Relaxed structures from a DFT study of these cases:
- interstitial C in Al3Sc (Pm-3m)
- a neutral Al vacancy in Al3Sc (Pm-3m)
- C trapped at a vacancy of Al in Al3Sc (Pm-3m)
- a neutral Sc vacancy in Al3Sc (Pm-3m)
- C trapped at a vacancy of Sc in Al3Sc (Pm-3m); C next to 4 Al and 1 Sc
- C migration by the interstitial mechanism in Al3Sc (Pm-3m)

They can include metastable forms, forms that only their symmetry keeps from distorting, and reference structures, such as a clean host or a free molecule. Many lattices were held, and may come from another functional. Learned potentials proposed many of the starting structures, and made any amorphous part.

A free molecule (1 C and 4 H atoms), relaxed in r2SCAN:
5
pbc="F F F"
C 0 0 0
H 0.629 0.629 0.629
H -0.629 -0.629 0.629
H 0.629 -0.629 -0.629
H -0.629 0.629 -0.629

A free molecule (1 C and 4 H atoms), relaxed in PBEsol:
5
pbc="F F F"
C 0 0 0
H 0.635 0.635 0.635
H -0.635 -0.635 0.635
H 0.635 -0.635 -0.635
H -0.635 0.635 -0.635

A free molecule (1 C and 4 H atoms), relaxed in RPBE:
5
pbc="F F F"
C 0 0 0
H 0.634 0.634 0.634
H -0.634 -0.634 0.634
H 0.634 -0.634 -0.634
H -0.634 0.634 -0.634

A perfect crystal (C), loosely relaxed in r2SCAN+rVV10 with the lattice free:
{"group": "Fd-3m", "origin": 2, "cell": {"a": 3.554}, "sites": [["C", "8b", 0.125, 0.125, 0.625]]}

A supercell (81 Al, 1 C and 27 Sc atoms), relaxed in r2SCAN:
109
Lattice="12.2605 0 0 0 12.2605 0 0 0 12.2605" pbc="T T T"
Sc 0.007 0 0.002
Sc 8.166 0 0.002
Al 10.217 2.045 0.005
Sc 4.086 4.079 0.002
Sc 8.178 4.09 -0.001
Sc 12.256 4.09 -0.001
Al 2.042 6.13 0.005
Al 6.132 6.13 0.005
Al 10.217 6.13 0.001
Sc 4.086 8.181 0.002
Sc 8.178 8.169 -0.001
Sc 12.256 8.169 -0.001
Al 10.217 10.215 0.005
Al 2.06 0 2.044
C 4.085 -0.001 2.043
Al 6.109 -0.001 2.044
Al 10.217 0 2.044
Al 4.087 2.024 2.044
Al 0.02 2.056 2.044
Al 8.153 2.056 2.044
Al 2.03 4.066 2.044
Al 6.143 4.067 2.044
Al 10.217 4.086 2.044
Al 0 6.13 2.044
Al 4.087 6.13 2.044
Al 8.174 6.13 2.044
Al 2.03 8.193 2.044
Al 6.143 8.193 2.044
Al 10.217 8.173 2.044
Al 0.02 10.204 2.044
Al 4.086 10.235 2.043
Al 8.154 10.204 2.044
Sc 0.007 0 4.085
Sc 8.166 -0.001 4.085
Al 10.217 2.044 4.083
Al 2.023 2.063 4.12
Al 6.15 2.062 4.12
Sc 4.086 4.079 4.085
Sc 8.178 4.09 4.088
Sc 12.256 4.09 4.088
Al 2.042 6.13 4.082
Al 6.132 6.13 4.083
Al 10.217 6.13 4.087
Sc 4.086 8.181 4.085
Sc 8.178 8.169 4.088
Sc 12.256 8.169 4.088
Al 2.023 10.197 4.12
Al 6.15 10.197 4.12
Al 10.217 10.215 4.083
Sc 4.085 -0.001 4.217
Al 10.217 -0.001 6.13
Al 8.181 2.045 6.13
Al 12.252 2.045 6.13
Al 2.041 4.094 6.13
Al 6.132 4.094 6.13
Al 10.217 4.089 6.13
Al 4.087 6.13 6.13
Al 8.176 6.13 6.13
Al 12.257 6.13 6.13
Al 2.041 8.165 6.13
Al 6.132 8.166 6.13
Al 10.217 8.171 6.13
Al 8.181 10.214 6.13
Al 12.252 10.214 6.13
Al 2.016 -0.001 6.169
Al 6.157 0 6.168
Al 4.087 2.07 6.168
Al 4.087 10.19 6.168
Sc 4.086 0 8.174
Sc 8.191 0 8.174
Sc 12.243 0 8.174
Al 2.038 2.049 8.174
Al 6.135 2.048 8.174
Al 10.217 2.047 8.174
Sc 4.086 4.104 8.174
Sc 8.176 4.088 8.174
Sc 12.258 4.088 8.175
Al 2.039 6.13 8.174
Al 6.134 6.13 8.174
Al 10.217 6.13 8.174
Sc 4.086 8.155 8.174
Sc 8.176 8.171 8.174
Sc 12.258 8.171 8.175
Al 2.038 10.211 8.174
Al 6.135 10.211 8.174
Al 10.217 10.213 8.174
Al 2.016 0 10.179
Al 6.157 0 10.18
Al 10.217 0 10.218
Al 8.181 2.045 10.218
Al 12.252 2.045 10.218
Al 4.087 2.07 10.179
Al 2.041 4.094 10.218
Al 6.133 4.094 10.218
Al 10.217 4.089 10.218
Al 4.087 6.13 10.218
Al 8.176 6.13 10.218
Al 12.258 6.13 10.218
Al 2.041 8.165 10.218
Al 6.133 8.165 10.218
Al 10.217 8.171 10.218
Al 4.087 10.19 10.18
Al 8.181 10.214 10.218
Al 12.252 10.214 10.218
Sc 4.085 0 12.13
Al 2.023 2.063 12.227
Al 6.15 2.063 12.228
Al 2.023 10.197 12.228
Al 6.15 10.197 12.228

A supercell (80 Al, 1 C and 27 Sc atoms), relaxed in r2SCAN:
108
Lattice="12.2605 0 0 0 12.2605 0 0 0 12.2605" pbc="T T T"
Al 6.132 2.026 0
Al 10.216 2.025 0
Sc 4.183 4.116 0
Sc 8.174 4.081 0
Sc 12.163 4.116 0
C 2.043 4.186 0
Al 2.043 6.179 0
Al 6.165 6.161 0
Al 10.183 6.161 0
Sc 4.095 8.186 0
Sc 8.174 8.191 0
Sc 12.253 8.186 0
Al 2.044 10.244 0
Al 6.136 10.219 0
Al 10.212 10.219 0
Sc 4.099 12.251 0
Sc 8.174 12.254 0
Sc 12.249 12.251 0
Al 2.044 0.061 2.022
Al 4.125 2.016 2.043
Al 12.223 2.016 2.043
Al 2.043 3.96 1.955
Al 8.174 6.132 2.05
Al 2.044 8.16 2.047
Al 6.132 8.184 2.05
Al 10.216 8.184 2.05
Al 0.009 10.223 2.044
Al 4.079 10.223 2.044
Al 8.174 10.22 2.049
Al 6.133 12.251 2.047
Al 10.216 12.25 2.047
Al 8.174 2.042 2.053
Al 6.163 4.089 2.069
Al 10.185 4.089 2.069
Al 4.123 6.158 2.061
Al 12.224 6.158 2.061
Al 2.044 6.132 4.043
Sc 8.174 0.001 4.09
Al 2.044 2.021 4.084
Al 6.123 2.041 4.081
Al 10.225 2.04 4.081
Sc 0.014 4.081 4.066
Sc 4.073 4.081 4.066
Sc 8.174 4.086 4.106
Al 6.126 6.128 4.095
Al 10.222 6.128 4.095
Sc 0 8.18 4.095
Sc 4.087 8.18 4.095
Sc 8.174 8.17 4.09
Al 2.044 10.226 4.075
Al 6.131 10.218 4.09
Al 10.217 10.218 4.09
Sc 0 12.252 4.093
Sc 4.087 12.252 4.093
Al 6.125 0 6.13
Al 10.223 0 6.13
Al 0.008 2.042 6.13
Al 4.079 2.042 6.13
Al 8.174 2.039 6.13
Al 2.044 4.085 6.13
Al 6.119 4.082 6.13
Al 10.229 4.082 6.13
Al 0.013 6.124 6.13
Al 4.075 6.124 6.13
Al 8.174 6.13 6.13
Al 2.044 8.165 6.13
Al 6.129 8.173 6.13
Al 10.219 8.173 6.13
Al 0 10.218 6.13
Al 4.088 10.218 6.13
Al 8.174 10.215 6.13
Al 2.044 12.253 6.13
Sc 8.174 0.001 8.17
Al 2.044 2.021 8.176
Al 6.123 2.041 8.179
Al 10.225 2.04 8.179
Sc 0.014 4.081 8.195
Sc 4.073 4.081 8.195
Sc 8.174 4.086 8.154
Al 2.044 6.132 8.218
Al 6.126 6.128 8.166
Al 10.222 6.128 8.165
Sc 0 8.18 8.165
Sc 4.087 8.18 8.165
Sc 8.174 8.17 8.17
Al 2.044 10.226 8.185
Al 6.131 10.218 8.171
Al 10.217 10.218 8.171
Sc 0 12.252 8.168
Sc 4.087 12.252 8.168
Al 2.044 0.061 10.239
Al 4.125 2.016 10.217
Al 8.174 2.042 10.208
Al 12.223 2.016 10.217
Al 6.163 4.089 10.191
Al 10.185 4.089 10.191
Al 8.174 6.132 10.211
Al 4.123 6.158 10.199
Al 12.224 6.158 10.199
Al 2.044 8.16 10.213
Al 6.132 8.184 10.211
Al 10.216 8.184 10.211
Al 0.009 10.223 10.216
Al 4.079 10.223 10.216
Al 8.174 10.22 10.211
Al 6.133 12.251 10.213
Al 10.216 12.25 10.213
Al 2.043 3.96 10.305

A supercell (81 Al, 1 C and 26 Sc atoms), relaxed in r2SCAN:
108
Lattice="12.2605 0 0 0 12.2605 0 0 0 12.2605" pbc="T T T"
Al 6.13 2.053 0.01
Al 2.054 6.129 0.01
Al 10.206 6.129 0.01
Al 6.13 10.205 0.01
C 0 0.001 1.928
Al 10.28 -0.001 1.932
Al 0 1.981 1.932
Al -0.001 10.281 1.928
Al 1.979 12.259 1.932
Al 6.13 -0.001 2.049
Al 4.057 2.046 2.03
Al 8.203 2.046 2.03
Al 2.047 4.057 2.03
Al 6.13 4.082 2.043
Al 10.213 4.057 2.03
Al 0 6.13 2.049
Al 4.083 6.129 2.043
Al 8.177 6.129 2.043
Al 2.047 8.202 2.03
Al 6.13 8.176 2.043
Al 10.213 8.203 2.03
Al 4.057 10.212 2.03
Al 8.204 10.212 2.03
Al 2.05 2.05 4.106
Al 6.13 2.04 4.08
Al 10.21 2.05 4.105
Sc 0 4.069 4.077
Sc 4.084 4.083 4.081
Sc 8.176 4.084 4.082
Al 2.041 6.13 4.08
Al 6.13 6.129 4.087
Al 10.22 6.13 4.08
Sc 0 8.191 4.077
Sc 4.085 8.175 4.081
Sc 8.176 8.175 4.081
Al 2.05 10.209 4.105
Al 6.13 10.219 4.08
Al 10.21 10.209 4.106
Sc 4.069 12.259 4.076
Sc 8.191 12.259 4.077
Sc -0.001 0 4.176
Al 6.13 -0.001 6.133
Al 4.086 2.037 6.128
Al 8.175 2.037 6.129
Al 2.038 4.085 6.129
Al 6.13 4.085 6.128
Al 10.223 4.085 6.128
Al 0 6.129 6.133
Al 4.085 6.129 6.129
Al 8.175 6.129 6.129
Al 2.038 8.174 6.129
Al 6.13 8.174 6.129
Al 10.222 8.174 6.129
Al 4.086 10.222 6.129
Al 8.175 10.222 6.129
Al 2.059 -0.001 6.169
Al 10.201 -0.001 6.17
Al 0 2.059 6.17
Al 0 10.2 6.17
Sc 0 -0.001 8.179
Sc 4.09 -0.001 8.186
Sc 8.171 -0.001 8.186
Al 2.031 2.03 8.2
Al 6.13 2.041 8.173
Al 10.23 2.03 8.2
Sc 0 4.089 8.186
Sc 4.074 4.074 8.175
Sc 8.186 4.074 8.175
Al 2.042 6.129 8.173
Al 6.13 6.129 8.168
Al 10.219 6.129 8.173
Sc 0 8.17 8.186
Sc 4.075 8.185 8.175
Sc 8.186 8.185 8.175
Al 2.031 10.229 8.2
Al 6.13 10.218 8.172
Al 10.229 10.229 8.2
Al 6.13 -0.001 10.213
Al 4.086 2.04 10.228
Al 8.174 2.04 10.228
Al 2.041 4.085 10.228
Al 6.13 4.087 10.208
Al 10.219 4.085 10.229
Al 0 6.129 10.213
Al 4.088 6.129 10.208
Al 8.173 6.129 10.208
Al 2.041 8.174 10.228
Al 6.13 8.172 10.208
Al 10.219 8.174 10.228
Al 4.086 10.218 10.228
Al 8.174 10.218 10.229
Al 1.987 -0.001 10.297
Al 10.274 -0.001 10.297
Al 0 1.986 10.297
Al 0 10.273 10.297
Al 2.038 2.037 12.222
Al 10.222 2.037 12.222
Al 2.039 10.221 12.221
Al 10.221 10.221 12.22
Sc 4.11 -0.001 12.259
Sc 8.15 -0.001 12.259
Sc 0 4.11 12.259
Sc 4.099 4.099 12.255
Sc 8.16 4.099 12.255
Al 6.13 6.129 12.252
Sc 0 8.149 12.259
Sc 4.1 8.159 12.255
Sc 8.16 8.159 12.255
